Relaxed structures from a DFT study of one NH3 molecule in amorphous silicon oxycarbide with 9% C and no H (modelled as Si42C10O64)

They can include metastable forms, forms that only their symmetry keeps from distorting, and reference structures, such as a clean host or a free molecule. Many lattices were held, and may come from another functional. Learned potentials proposed many of the starting structures, and made any amorphous part.

A cell of the film with one added NH3 (10 C, 3 H, 1 N, 64 O and 42 Si atoms), relaxed in r2SCAN+rVV10:
120
Lattice="11.5211 0.0333 0.2848 0.0338 11.5168 0.5109 0.2905 0.5199 11.7174" pbc="T T T"
O 0.276 8.848 0.45
Si 11.03 0.738 0.594
Si 7.924 7.441 0.649
O 4.93 2.632 0.807
C 4.324 5.456 0.805
O 9.685 1.328 1.308
O 1.583 4.486 1.433
Si 0.396 3.353 1.496
O 11.394 6.477 1.464
O 6.612 7.083 1.534
O 2.716 1.264 1.554
O 7.044 4.514 1.559
Si 10.008 5.648 1.638
O 8.76 8.465 1.61
Si 5.888 5.676 1.824
Si 4.002 2.157 2.045
O 10.461 4.13 1.96
Si 0.523 9.303 1.981
Si 2.967 5.115 2.078
C 0.255 11.136 2.159
O 7.386 1.395 2.343
Si 1.493 0.669 2.495
O 1.978 8.857 2.514
Si 8.899 1.043 2.669
O 9.284 6.293 2.931
O 4.861 1.136 2.975
O 2.63 6.446 3.017
C 0.75 2.32 3.058
C 3.575 3.657 3.112
Si 9.194 7.921 3.103
O 5.53 5.607 3.411
Si 6.304 1.608 3.509
C 10.757 8.709 3.61
O 9.064 10.988 3.602
Si 2.48 7.914 3.738
Si 10.582 10.509 3.836
O 6.295 3.16 3.874
O 9.537 1.766 3.974
Si 2.095 3.203 4.061
Si 5.087 4.19 4.076
O 3.9 8.563 4.242
O 2.183 11.219 4.162
O 8.091 8.093 4.263
Si 10.889 2.378 4.598
O 1.416 4.568 4.656
O 6.788 0.818 4.797
O 10.442 3.874 5.067
O 2.541 2.207 5.283
Si 11.194 8.019 5.328
C 1.427 8.437 5.317
Si 1.359 10.352 5.292
O 11.307 10.846 5.262
O 11.021 6.403 5.391
O 5.886 7.719 5.65
O 5.014 4.314 5.688
Si 11.513 4.906 5.679
O 3.58 6.494 5.671
Si 4.321 7.971 5.692
Si 7.369 8.299 5.671
O 7.317 9.88 5.949
O 11.541 1.721 5.973
Si 1.53 1.371 6.235
O 4.944 10.929 6.43
Si 6.544 11.21 6.387
Si 4.148 5.29 6.601
O 10.335 8.599 6.62
O 8.068 7.568 6.932
C 1.911 11.076 6.871
O 0.263 4.563 6.967
O 2.957 4.421 7.222
Si 1.858 8.065 7.182
C 3.669 8.631 7.365
Si 3.685 10.57 7.391
O 1.786 1.785 7.792
O 5.008 6.042 7.751
O 1.628 6.572 7.795
Si 9.233 8.293 7.795
O 7.185 11.732 7.771
Si 1.557 4.941 7.863
O 0.855 8.962 8.166
Si 0.876 10.566 8.365
Si 4.644 7.452 8.509
O 8.693 9.661 8.502
O 3.928 11.604 8.69
Si 2.587 0.816 8.855
O 11.011 11.434 8.862
H 5.396 3.623 9.01
O 9.708 7.282 8.964
O 6.01 8.177 9
Si 7.82 10.935 9.026
O 1.524 4.19 9.276
Si 10.263 0.802 9.542
O 10.409 2.433 9.512
O 1.711 11.021 9.709
O 3.875 6.919 9.832
H 4.757 2.358 9.883
N 5.421 3.136 9.909
O 6.509 10.546 9.928
O 8.734 11.932 9.908
H 6.367 2.768 10.019
O 10.689 5.061 10.005
O 2.811 1.827 10.083
Si 10.29 6.61 10.317
Si 6.239 9.019 10.379
Si 2.105 3.289 10.499
Si 10.498 3.588 10.686
O 11.663 7.442 10.655
O 6.585 4.997 10.912
O 3.376 4.154 11.005
O 7.668 8.641 11.023
O 4.97 8.696 11.348
O 8.977 3.733 11.358
Si 5.011 4.362 11.41
Si 4.012 7.338 11.409
C 0.525 2.962 11.534
O 10.908 11.918 11.505
Si 0.876 7.831 11.738
Si 7.995 4.982 11.77
C 9.19 6.468 11.835
O 2.471 7.673 11.786

A cell of the film with one added NH3 (10 C, 3 H, 1 N, 64 O and 42 Si atoms), relaxed in r2SCAN+rVV10:
120
Lattice="11.5211 0.0333 0.2848 0.0338 11.5168 0.5109 0.2905 0.5199 11.7174" pbc="T T T"
O 0.261 8.846 0.49
Si 11.047 0.731 0.612
Si 7.947 7.434 0.63
O 4.843 2.632 0.877
C 4.285 5.509 0.872
O 9.708 1.328 1.329
O 7 4.535 1.26
O 1.613 4.469 1.442
O 11.355 6.439 1.438
Si 0.404 3.344 1.508
O 6.624 7.096 1.515
O 2.694 1.252 1.61
Si 9.958 5.6 1.587
O 8.782 8.444 1.614
Si 5.935 5.668 1.778
O 10.46 4.104 1.947
Si 0.533 9.301 2.013
Si 3.966 2.134 2.128
Si 2.953 5.129 2.151
C 0.251 11.126 2.189
O 7.385 1.355 2.341
Si 1.47 0.66 2.54
O 1.992 8.86 2.546
Si 8.904 1.029 2.677
O 9.257 6.25 2.899
O 4.849 1.112 3.028
C 0.743 2.324 3.092
O 2.603 6.447 3.08
Si 9.206 7.878 3.1
C 3.575 3.667 3.175
O 5.632 5.554 3.373
Si 6.312 1.574 3.511
C 10.763 8.683 3.623
O 9.063 10.972 3.613
Si 2.485 7.926 3.779
O 6.318 3.131 3.855
Si 10.576 10.486 3.854
O 9.535 1.75 3.991
Si 2.087 3.201 4.108
Si 5.131 4.181 4.086
O 2.175 11.207 4.194
O 8.118 8.042 4.284
O 3.918 8.551 4.276
Si 10.882 2.364 4.63
O 1.392 4.564 4.687
O 6.806 0.787 4.797
O 10.421 3.854 5.118
O 2.542 2.194 5.313
Si 11.2 8.005 5.336
C 1.432 8.419 5.339
Si 1.355 10.337 5.321
O 11.303 10.825 5.28
O 10.995 6.391 5.429
O 5.089 4.33 5.699
Si 11.494 4.895 5.714
O 3.617 6.469 5.688
O 5.915 7.691 5.683
Si 4.347 7.946 5.719
Si 7.398 8.269 5.69
O 11.549 1.704 6
O 7.351 9.85 5.961
Si 1.54 1.348 6.268
O 4.975 10.888 6.442
Si 6.573 11.183 6.394
Si 4.177 5.26 6.622
O 10.343 8.62 6.61
C 1.927 11.054 6.89
O 0.253 4.558 7.003
O 8.1 7.546 6.966
O 2.957 4.39 7.179
Si 1.873 8.041 7.198
C 3.684 8.609 7.382
Si 3.707 10.546 7.4
O 1.821 1.746 7.823
O 4.997 6.022 7.799
O 1.658 6.544 7.809
Si 9.274 8.306 7.802
O 7.234 11.724 7.759
Si 1.581 4.911 7.868
O 0.866 8.938 8.172
Si 0.905 10.541 8.39
Si 4.625 7.433 8.544
O 8.714 9.65 8.521
O 3.959 11.56 8.699
H 8.904 5.129 8.777
Si 2.634 0.776 8.885
H 7.469 5.922 8.908
O 9.795 7.279 8.939
O 11.043 11.412 8.886
H 7.496 4.298 8.993
Si 7.841 10.936 9.031
O 6.02 8.101 9.053
O 1.572 4.146 9.273
N 8.012 5.134 9.272
O 10.466 2.427 9.503
Si 10.291 0.797 9.553
O 1.752 10.974 9.727
O 3.831 6.949 9.872
O 6.504 10.531 9.885
O 8.762 11.922 9.915
O 10.774 5.069 10.04
O 2.814 1.758 10.132
Si 10.354 6.63 10.326
Si 6.241 9.024 10.388
Si 2.154 3.231 10.486
Si 10.539 3.578 10.696
O 11.715 7.475 10.65
O 6.288 4.651 10.803
O 3.487 4.086 10.886
O 7.676 8.673 11.028
O 9.005 3.695 11.314
Si 7.911 4.944 11.382
Si 3.988 7.378 11.44
O 4.972 8.714 11.367
C 0.565 2.948 11.548
O 10.924 11.916 11.522
Si 4.89 4.445 11.628
C 9.179 6.465 11.764
Si 0.867 7.836 11.77
O 2.463 7.703 11.857

A cell of the film with one added NH3 (10 C, 3 H, 1 N, 64 O and 42 Si atoms), relaxed in r2SCAN+rVV10:
120
Lattice="11.5211 0.0333 0.2848 0.0338 11.5168 0.5109 0.2905 0.5199 11.7174" pbc="T T T"
O 0.24 8.831 0.459
Si 11.065 0.753 0.599
Si 7.921 7.397 0.653
O 4.841 2.65 0.801
C 4.286 5.527 0.88
O 9.746 1.362 1.352
O 1.613 4.45 1.422
O 11.365 6.427 1.424
Si 0.399 3.331 1.522
O 6.947 4.508 1.513
O 2.737 1.222 1.582
Si 9.981 5.595 1.627
O 6.608 7.1 1.567
O 8.783 8.428 1.58
Si 5.871 5.712 1.88
O 10.464 4.103 2.011
Si 0.521 9.291 1.982
Si 3.995 2.148 2.088
Si 2.936 5.114 2.147
C 0.273 11.125 2.16
O 7.441 1.434 2.37
Si 1.496 0.647 2.525
O 1.988 8.842 2.492
Si 8.947 1.047 2.7
O 9.268 6.268 2.912
O 4.909 1.139 2.967
C 0.776 2.297 3.097
O 2.563 6.434 3.054
Si 9.205 7.9 3.085
C 3.58 3.652 3.154
Si 6.343 1.621 3.526
O 5.533 5.61 3.46
C 10.762 8.692 3.605
O 9.074 10.974 3.572
Si 2.457 7.919 3.75
Si 10.588 10.495 3.834
O 6.315 3.175 3.876
O 9.593 1.698 4.038
Si 2.113 3.168 4.126
Si 5.096 4.181 4.12
O 8.094 8.074 4.235
O 3.898 8.522 4.231
O 2.195 11.185 4.167
Si 10.939 2.328 4.675
O 1.416 4.537 4.689
O 6.811 0.828 4.816
O 10.451 3.826 5.106
O 2.598 2.195 5.343
Si 11.194 7.994 5.324
C 1.418 8.431 5.308
Si 1.356 10.346 5.307
O 11.306 10.844 5.261
O 11.019 6.376 5.367
O 5.898 7.721 5.626
Si 7.379 8.295 5.646
O 5.029 4.271 5.728
Si 11.507 4.884 5.697
O 3.613 6.439 5.657
Si 4.327 7.925 5.679
O 7.364 9.879 5.91
O 11.635 1.72 6.049
O 4.961 10.861 6.338
Si 1.632 1.345 6.351
Si 6.551 11.182 6.368
Si 4.155 5.251 6.634
O 10.335 8.571 6.614
O 8.064 7.559 6.911
C 1.948 11.04 6.867
O 0.244 4.579 6.992
O 2.932 4.41 7.225
Si 1.86 8.078 7.168
C 3.677 8.601 7.334
Si 3.714 10.532 7.337
O 5.002 6.035 7.766
O 1.63 6.589 7.771
Si 9.227 8.273 7.785
O 7.157 11.677 7.777
O 1.949 1.617 7.908
Si 1.551 4.969 7.861
O 0.856 8.962 8.15
Si 0.945 10.568 8.389
Si 4.631 7.446 8.494
O 8.692 9.635 8.505
O 4.027 11.49 8.63
O 11.075 11.429 8.888
O 9.666 7.246 8.951
O 5.999 8.178 8.987
Si 7.84 10.924 9.027
Si 2.82 0.638 9.11
O 1.508 4.318 9.318
Si 10.302 0.792 9.544
O 10.429 2.423 9.52
O 1.781 10.897 9.75
O 3.874 6.944 9.842
O 8.776 11.91 9.888
O 10.639 5.036 10.001
O 6.552 10.53 9.981
O 2.776 1.936 10.101
Si 10.243 6.58 10.306
Si 6.257 8.99 10.365
Si 2.145 3.366 10.461
O 11.603 7.438 10.642
Si 10.488 3.57 10.695
O 3.537 4.206 10.815
O 6.451 4.754 10.876
O 7.66 8.562 11.014
H 4.889 11.624 11.027
N 3.896 11.412 11.16
H 3.839 10.398 11.264
O 8.95 3.681 11.363
Si 3.975 7.362 11.41
O 4.973 8.7 11.351
C 0.551 2.994 11.543
O 10.919 11.924 11.527
Si 4.943 4.502 11.584
Si 7.912 4.888 11.732
Si 0.828 7.822 11.719
C 9.131 6.398 11.825
O 2.434 7.698 11.765
H 3.606 11.847 12.039

A cell of the film with one added NH3 (10 C, 3 H, 1 N, 64 O and 42 Si atoms), relaxed in r2SCAN+rVV10:
120
Lattice="11.5211 0.0333 0.2848 0.0338 11.5168 0.5109 0.2905 0.5199 11.7174" pbc="T T T"
O 0.24 8.835 0.466
Si 11.048 0.734 0.61
Si 7.903 7.405 0.648
O 4.868 2.651 0.839
C 4.278 5.523 0.86
O 9.715 1.341 1.346
O 1.606 4.45 1.403
O 11.349 6.429 1.423
Si 0.386 3.334 1.516
O 6.942 4.505 1.503
O 2.717 1.249 1.596
Si 9.965 5.599 1.624
O 6.599 7.097 1.573
O 8.777 8.423 1.581
Si 5.864 5.708 1.873
O 10.449 4.105 2
Si 0.518 9.296 1.988
Si 3.986 2.141 2.097
Si 2.929 5.121 2.127
C 0.253 11.122 2.178
O 7.413 1.403 2.38
Si 1.486 0.649 2.521
O 1.974 8.84 2.513
Si 8.925 1.033 2.7
O 9.257 6.264 2.916
O 4.881 1.135 3.002
O 2.556 6.431 3.049
C 0.754 2.311 3.081
C 3.572 3.667 3.138
Si 9.201 7.896 3.087
Si 6.323 1.611 3.536
O 5.529 5.606 3.456
C 10.756 8.684 3.619
O 9.065 10.969 3.604
Si 2.449 7.913 3.757
O 6.303 3.17 3.874
Si 10.581 10.487 3.853
O 9.565 1.72 4.025
Si 2.099 3.184 4.085
Si 5.084 4.18 4.111
O 8.089 8.077 4.235
O 3.892 8.52 4.228
O 2.174 11.188 4.173
Si 10.916 2.348 4.645
O 1.413 4.533 4.703
O 6.789 0.839 4.843
O 10.443 3.834 5.125
O 2.613 2.171 5.258
Si 11.192 7.991 5.344
C 1.417 8.421 5.335
Si 1.354 10.338 5.32
O 11.3 10.825 5.282
O 11.019 6.372 5.404
O 3.621 6.426 5.634
O 5.899 7.722 5.623
Si 7.38 8.297 5.648
O 5.024 4.252 5.731
Si 11.51 4.88 5.723
Si 4.327 7.917 5.669
O 7.369 9.881 5.918
O 11.624 1.71 6.001
Si 1.622 1.343 6.251
O 4.959 10.852 6.363
Si 6.549 11.175 6.38
Si 4.169 5.268 6.625
O 10.353 8.567 6.648
O 8.067 7.563 6.912
C 1.966 11.051 6.87
O 0.265 4.553 7.013
O 2.961 4.426 7.246
Si 1.86 8.06 7.208
C 3.679 8.562 7.323
Si 3.719 10.464 7.356
H 4.636 2.276 7.456
O 1.971 1.792 7.764
O 5.029 6.038 7.76
O 1.622 6.566 7.822
Si 9.225 8.272 7.798
O 7.148 11.684 7.79
Si 1.563 4.935 7.902
O 0.937 8.991 8.227
Si 1.009 10.611 8.437
N 4.511 2.163 8.466
Si 4.648 7.449 8.501
O 8.694 9.637 8.512
O 4.043 11.318 8.709
Si 2.904 0.91 8.841
H 5.368 1.729 8.819
H 4.432 3.099 8.866
O 11.102 11.424 8.899
O 9.653 7.229 8.956
O 5.984 8.225 8.997
Si 7.847 10.925 9.04
O 1.555 4.187 9.32
Si 10.322 0.791 9.546
O 10.46 2.424 9.521
O 1.87 11.131 9.699
O 3.89 6.931 9.841
O 8.792 11.933 9.866
O 10.692 5.044 10.026
O 6.566 10.567 9.998
O 2.688 1.733 10.241
Si 10.242 6.581 10.314
Si 6.22 9.044 10.389
Si 2.146 3.244 10.516
O 11.582 7.464 10.647
Si 10.509 3.568 10.7
O 3.58 4.079 10.789
O 6.449 4.722 10.867
O 7.626 8.577 11.022
O 8.96 3.687 11.345
Si 3.97 7.388 11.405
O 4.944 8.727 11.362
O 10.903 11.913 11.537
C 0.536 2.972 11.566
Si 4.949 4.48 11.599
Si 7.912 4.884 11.724
Si 0.819 7.828 11.724
C 9.116 6.401 11.819
O 2.418 7.667 11.759

A cell of the film with one added NH3 (10 C, 3 H, 1 N, 64 O and 42 Si atoms), relaxed in r2SCAN+rVV10:
120
Lattice="11.5211 0.0333 0.2848 0.0338 11.5168 0.5109 0.2905 0.5199 11.7174" pbc="T T T"
O 2.208 6.778 0.417
Si 10.988 0.694 0.558
O 0.152 8.768 0.557
Si 7.899 7.389 0.651
O 4.867 2.561 0.825
C 4.373 5.413 0.893
O 9.659 1.315 1.287
O 11.38 6.427 1.338
O 1.605 4.393 1.376
Si 0.365 3.314 1.451
O 7.016 4.439 1.529
O 2.662 1.238 1.55
Si 10.013 5.626 1.574
O 6.616 7.031 1.583
O 8.733 8.419 1.607
O 10.44 4.099 1.918
Si 5.925 5.623 1.901
Si 0.44 9.246 2.045
Si 3.941 2.116 2.077
Si 2.911 5.133 2.071
C 0.189 11.1 2.153
O 7.337 1.405 2.337
Si 1.422 0.65 2.472
O 1.917 8.813 2.54
Si 8.854 1.044 2.642
O 9.293 6.248 2.892
O 4.807 1.098 2.998
C 0.697 2.311 3.028
C 3.537 3.662 3.101
O 2.599 6.405 3.091
Si 9.153 7.865 3.101
Si 6.258 1.57 3.516
O 5.558 5.559 3.474
O 8.993 10.987 3.584
C 10.677 8.695 3.656
Si 2.424 7.887 3.773
Si 10.504 10.502 3.835
O 6.232 3.112 3.915
O 9.494 1.76 3.952
Si 2.043 3.21 4.013
Si 5.033 4.153 4.114
O 2.129 11.189 4.118
O 8.03 7.999 4.258
O 3.834 8.555 4.284
Si 10.842 2.39 4.566
O 1.346 4.539 4.663
O 6.751 0.756 4.785
O 10.377 3.872 5.063
O 2.557 2.185 5.177
C 1.354 8.44 5.323
Si 1.3 10.355 5.256
O 11.245 10.853 5.253
O 10.967 6.396 5.415
Si 11.115 8.014 5.357
O 4.948 4.292 5.721
Si 11.449 4.893 5.693
O 3.523 6.48 5.697
O 5.824 7.692 5.678
Si 4.262 7.949 5.726
Si 7.317 8.247 5.667
O 11.536 1.754 5.934
O 7.27 9.832 5.928
Si 1.537 1.411 6.154
O 4.885 10.886 6.425
Si 6.491 11.156 6.38
Si 4.085 5.27 6.631
O 10.259 8.598 6.645
C 1.863 11.114 6.81
O 8.008 7.529 6.939
O 0.194 4.572 6.988
O 2.852 4.442 7.202
Si 1.766 8.089 7.166
C 3.587 8.617 7.399
Si 3.617 10.546 7.378
O 1.863 1.907 7.668
O 4.913 6.033 7.796
O 1.53 6.613 7.815
Si 9.154 8.268 7.817
O 7.102 11.671 7.775
Si 1.484 4.973 7.88
O 0.776 9.058 8.117
Si 0.728 10.682 8.215
O 8.587 9.616 8.54
Si 4.558 7.424 8.559
O 3.831 11.523 8.709
O 10.825 11.457 8.739
Si 2.56 0.92 8.765
O 9.651 7.251 8.963
O 5.92 8.136 9.065
Si 7.722 10.905 9.053
O 1.533 4.269 9.323
Si 10.164 0.788 9.508
O 10.38 2.405 9.469
O 1.469 11.293 9.566
H 2.375 8.597 9.673
O 3.783 6.927 9.909
O 8.636 11.905 9.93
O 2.807 1.843 10.035
O 10.646 5.02 9.965
O 6.41 10.514 9.959
Si 10.259 6.57 10.304
H 1.522 9.852 10.331
Si 6.162 8.995 10.431
Si 2.165 3.301 10.469
N 2.046 9.007 10.54
Si 10.488 3.551 10.649
O 11.636 7.378 10.621
O 3.571 4.099 10.828
O 6.479 4.677 10.883
O 7.587 8.614 11.063
H 2.857 9.363 11.052
O 8.973 3.664 11.337
O 4.897 8.654 11.427
C 0.532 2.924 11.495
Si 4.006 7.238 11.508
O 10.826 11.886 11.468
Si 4.987 4.402 11.602
Si 0.978 7.846 11.645
Si 7.941 4.862 11.728
C 9.119 6.402 11.794

A cell of the film with one added NH3 (10 C, 3 H, 1 N, 64 O and 42 Si atoms), relaxed in r2SCAN+rVV10:
120
Lattice="11.5211 0.0333 0.2848 0.0338 11.5168 0.5109 0.2905 0.5199 11.7174" pbc="T T T"
O 0.326 8.789 0.446
Si 11.143 0.719 0.568
O 4.993 2.635 0.827
C 4.43 5.51 0.826
O 9.797 1.315 1.282
O 1.746 4.429 1.355
Si 0.53 3.313 1.461
O 7.098 4.495 1.471
O 11.471 6.416 1.466
O 6.801 7.096 1.496
O 2.828 1.224 1.568
Si 10.079 5.575 1.613
O 8.749 8.43 1.741
Si 6.046 5.738 1.811
O 10.588 4.07 1.929
Si 0.575 9.256 1.985
Si 4.1 2.127 2.074
Si 3.072 5.103 2.087
C 0.332 11.094 2.14
O 7.491 1.385 2.358
Si 1.583 0.627 2.481
O 2.034 8.804 2.49
Si 9.008 1.022 2.644
O 9.374 6.193 2.926
O 4.974 1.122 3.001
C 0.866 2.293 3.04
O 2.679 6.408 3.015
C 3.69 3.654 3.121
Si 9.235 7.811 3.146
O 5.669 5.61 3.39
Si 6.418 1.596 3.535
C 10.807 8.654 3.602
O 9.135 10.96 3.561
Si 2.528 7.878 3.729
Si 10.638 10.459 3.823
O 6.416 3.155 3.866
O 9.659 1.716 3.956
Si 2.205 3.178 4.057
Si 5.219 4.2 4.069
O 2.253 11.162 4.142
O 3.947 8.53 4.215
O 8.214 7.922 4.38
Si 11.003 2.344 4.58
O 1.5 4.53 4.646
O 6.875 0.807 4.84
O 10.532 3.828 5.062
O 11.366 10.81 5.245
O 2.664 2.169 5.261
Si 11.245 7.968 5.305
C 1.467 8.396 5.293
Si 1.417 10.312 5.273
O 11.097 6.35 5.4
O 3.66 6.448 5.634
O 5.932 7.735 5.65
O 0.143 1.661 5.67
O 5.158 4.331 5.68
Si 11.602 4.857 5.681
Si 4.362 7.939 5.666
Si 7.428 8.254 5.719
O 7.43 9.852 5.913
Si 1.652 1.337 6.218
O 5.002 10.833 6.34
Si 6.595 11.144 6.368
Si 4.262 5.277 6.597
O 10.362 8.542 6.582
C 1.996 11.041 6.837
O 0.371 4.499 6.963
O 8.069 7.548 7.027
Si 1.887 8.026 7.145
O 3.06 4.399 7.179
C 3.664 8.597 7.303
Si 3.755 10.506 7.332
O 5.071 6.09 7.739
O 1.946 1.735 7.772
Si 1.67 4.9 7.846
O 1.691 6.536 7.78
Si 9.303 8.254 7.79
O 7.127 11.604 7.819
O 0.891 8.937 8.13
Si 0.988 10.539 8.336
Si 4.64 7.491 8.463
O 8.808 9.65 8.499
O 4.052 11.5 8.644
Si 2.748 0.755 8.834
O 11.132 11.417 8.834
O 5.891 8.439 8.858
O 9.83 7.276 8.963
Si 7.909 10.917 9.039
O 8.83 0.455 9.295
O 1.69 4.164 9.272
Si 10.393 0.824 9.478
O 10.582 2.437 9.451
O 1.832 10.973 9.678
O 3.961 6.944 9.832
O 10.843 5.027 9.945
O 2.949 1.744 10.074
H 9.615 9.259 10.219
O 6.81 10.48 10.165
Si 10.406 6.55 10.298
Si 2.326 3.232 10.444
Si 6.233 8.98 10.352
Si 10.648 3.568 10.647
O 11.769 7.404 10.649
O 3.71 4.067 10.788
O 6.6 4.7 10.843
O 7.441 8.081 10.852
N 9.54 9.351 11.231
O 9.114 3.697 11.3
O 4.942 8.781 11.334
Si 4.082 7.373 11.404
H 9.059 10.234 11.417
C 0.691 2.926 11.502
O 10.985 11.918 11.468
Si 5.103 4.459 11.568
H 10.468 9.485 11.644
Si 8.062 4.9 11.69
Si 0.959 7.762 11.749
C 9.297 6.398 11.795
O 2.544 7.631 11.816
Si 8.399 8.02 12.2

A cell of the film with one added NH3 (10 C, 3 H, 1 N, 64 O and 42 Si atoms), relaxed in r2SCAN+rVV10:
120
Lattice="12.1767 0.158 0.2167 0.1586 11.6059 -0.4266 0.2166 -0.4225 12.1184" pbc="T T T"
Si 0.801 10.424 -0.287
Si 2.371 4.04 0.132
O 7.155 9.612 0.138
Si 4.49 6.016 0.248
C 4.92 7.844 0.505
C 3.714 2.771 0.556
Si 3.102 8.558 0.688
Si 11.942 4.81 0.838
Si 5.454 3.262 0.908
O 3.512 0.106 1.018
O 10.74 5.864 0.983
O 6.441 1.941 1.069
C 11.386 3.019 1.121
Si 9.443 2.846 1.214
C 1.733 7.38 1.201
O 0.492 10.027 1.247
C 8.338 4.475 1.369
Si 7.739 9.882 1.594
C 1.281 4.487 1.688
Si 3.151 1.495 1.768
O 3.874 5.744 1.782
O 7.621 11.438 1.781
O 3.163 9.62 1.921
O 9.295 9.611 1.924
Si 9.552 5.635 2.002
Si 0.58 8.597 2.013
O 1.589 1.69 2.197
Si 5.768 7.729 2.263
O 11.306 8.056 2.281
Si 7.292 1.386 2.374
Si 0.514 2.915 2.368
O 5.709 3.859 2.439
O 8.939 7.047 2.415
O 8.776 2.049 2.493
Si 2.333 5.878 2.481
O 6.932 8.833 2.511
O 6.413 6.286 2.571
Si 7.017 4.781 2.695
Si 9.818 8.356 2.768
O 5.254 10.832 3.011
O 3.939 1.558 3.197
Si 4.093 9.71 3.22
O 10.207 4.888 3.303
O 4.688 8.202 3.409
H 3.674 3.793 3.458
O 0.869 8.964 3.576
O 6.477 1.511 3.791
N 3.117 4.561 3.841
O 1.954 6.677 3.928
Si 5.079 0.744 4.031
O 12.232 3.068 4.162
O 7.711 4.535 4.153
H 3.747 5.107 4.431
O 9.713 8.474 4.377
O 3.21 10.247 4.431
H 2.402 4.174 4.461
Si 9.273 4.62 4.617
Si 1.053 7.808 4.695
O 9.824 3.242 5.271
O 11.829 7.24 5.305
O 9.499 5.95 5.504
Si 10.228 7.412 5.489
O 4.664 0.591 5.605
Si 11.41 2.974 5.572
Si 3.456 11.388 5.554
O 2.103 0.869 5.928
O 1.633 8.519 6.046
O 11.732 1.588 6.362
O 11.808 4.147 6.631
O 9.834 8.028 6.913
O 3.308 10.504 6.917
Si 0.855 0.893 6.974
O 0.771 10.946 7.028
Si 1.866 9.719 7.127
Si 11.144 4.546 8.074
O 11.272 6.155 8.147
O 1.343 1.876 8.171
O 9.596 4.012 8.216
Si 10.295 7.424 8.33
O 1.838 9.067 8.596
O 2.358 4.36 8.795
O 11.008 8.691 9.031
O 7.051 3.345 9.104
Si 1.324 3.139 9.223
O 4.954 4.918 9.161
O 9.031 6.854 9.173
O 3.35 6.972 9.222
Si 8.667 3.267 9.325
O 11.987 3.877 9.275
O 9.143 1.715 9.441
Si 3.43 5.351 9.551
Si 2.309 8.119 9.806
O 4.659 2.453 9.958
Si 5.709 3.717 9.965
O 9.871 10.936 10.062
O 6.895 7.851 10.223
Si 10.565 9.494 10.362
O 1.157 7.16 10.458
O 3.584 0.139 10.585
Si 9.889 0.93 10.645
O 11.475 1.294 10.647
Si 8.425 7.395 10.564
O 8.873 3.989 10.761
Si 3.551 1.725 10.916
C 1.81 2.462 10.906
O 5.288 9.808 10.928
O 9.497 8.51 11.083
O 11.894 9.719 11.212
Si 3.895 10.551 11.249
C 2.668 9.193 11.308
O 0.55 4.929 11.377
C 3.197 5.196 11.371
Si 6.119 8.541 11.475
Si 0.371 1.45 11.622
Si 1.605 6.157 11.673
O 8.236 6.278 11.728
C 6.075 4.248 11.774
Si 7.918 4.682 11.893
O 0.964 0.007 12.108
O 9.282 1.474 12.052

A cell of the film with one added NH3 (10 C, 3 H, 1 N, 64 O and 42 Si atoms), relaxed in r2SCAN+rVV10:
120
Lattice="12.1767 0.158 0.2167 0.1586 11.6059 -0.4266 0.2166 -0.4225 12.1184" pbc="T T T"
Si 0.816 10.449 -0.276
Si 2.38 4.021 0.131
O 7.134 9.575 0.112
Si 4.467 6.003 0.256
C 3.717 2.756 0.531
C 4.884 7.836 0.465
Si 3.101 8.583 0.624
Si 5.443 3.253 0.894
Si 11.941 4.807 0.916
O 3.492 0.113 0.98
O 6.45 1.952 1.047
C 11.398 3.024 1.149
C 1.689 7.435 1.109
Si 9.448 2.86 1.253
O 10.809 5.843 1.32
O 0.576 10.108 1.287
C 8.351 4.492 1.399
Si 7.701 9.879 1.571
C 1.325 4.486 1.702
O 7.576 11.438 1.713
Si 3.151 1.498 1.762
O 3.806 5.75 1.805
O 3.178 9.625 1.867
O 9.246 9.619 1.93
Si 0.579 8.647 1.984
O 1.589 1.696 2.191
Si 9.534 5.585 2.236
Si 5.727 7.74 2.224
O 11.291 8.174 2.206
Si 2.231 6.035 2.275
Si 7.291 1.386 2.353
Si 0.526 2.919 2.411
O 5.651 3.864 2.402
O 6.378 6.293 2.43
O 8.775 2.031 2.505
O 8.946 7.052 2.524
O 6.891 8.835 2.489
Si 6.956 4.785 2.639
Si 9.817 8.386 2.776
O 5.262 10.825 2.995
O 3.941 1.532 3.176
Si 4.081 9.723 3.184
O 4.652 8.206 3.378
O 0.976 8.845 3.544
O 10.004 4.8 3.556
O 6.484 1.504 3.775
O 2.038 6.513 3.852
Si 5.083 0.741 4.009
O 7.553 4.577 4.104
O 12.17 3.054 4.166
O 9.837 8.554 4.384
O 3.179 10.29 4.368
Si 1.145 7.674 4.648
Si 8.999 4.613 4.93
O 11.9 7.141 5.226
O 9.758 3.207 5.411
Si 10.317 7.444 5.47
Si 3.468 11.393 5.522
O 4.688 0.58 5.589
Si 11.358 2.98 5.585
O 9.457 6.081 5.553
O 2.133 0.888 5.933
O 1.713 8.419 5.991
H 6.96 5.124 6.243
O 11.741 1.588 6.362
N 7.751 4.517 6.455
H 7.375 3.58 6.604
O 11.791 4.144 6.652
Si 0.863 0.87 6.949
O 10.061 8.125 6.903
O 3.341 10.458 6.854
O 0.805 10.891 6.934
Si 1.902 9.665 7.046
H 8.174 4.83 7.325
Si 11.188 4.547 8.106
O 1.335 1.82 8.188
O 11.306 6.154 8.194
O 9.64 4.011 8.323
Si 10.376 7.464 8.329
O 1.858 9.037 8.528
O 2.393 4.321 8.779
O 7.09 3.356 9.136
O 9.036 6.924 9.092
O 11.079 8.691 9.102
Si 1.353 3.103 9.211
O 4.979 4.915 9.162
O 3.366 6.955 9.213
O 12.032 3.875 9.297
Si 8.704 3.237 9.41
O 9.14 1.68 9.48
Si 3.442 5.332 9.539
Si 2.31 8.11 9.757
O 4.678 2.456 9.952
Si 5.727 3.72 9.987
O 9.891 10.925 10.104
O 6.882 7.837 10.181
O 1.146 7.144 10.384
Si 10.577 9.485 10.412
O 3.591 0.143 10.543
Si 8.421 7.4 10.514
Si 9.902 0.916 10.693
O 11.477 1.307 10.665
O 8.9 3.955 10.832
Si 3.558 1.723 10.903
C 1.815 2.466 10.905
O 5.276 9.797 10.898
O 9.481 8.499 11.076
Si 3.889 10.559 11.212
C 2.653 9.2 11.26
O 11.871 9.697 11.318
O 0.436 4.973 11.435
C 3.167 5.185 11.361
Si 6.102 8.521 11.437
Si 0.375 1.471 11.636
Si 1.556 6.151 11.609
O 8.254 6.276 11.669
C 6.078 4.257 11.783
Si 7.94 4.698 11.931
O 0.977 0.021 12.083
O 9.3 1.473 12.09
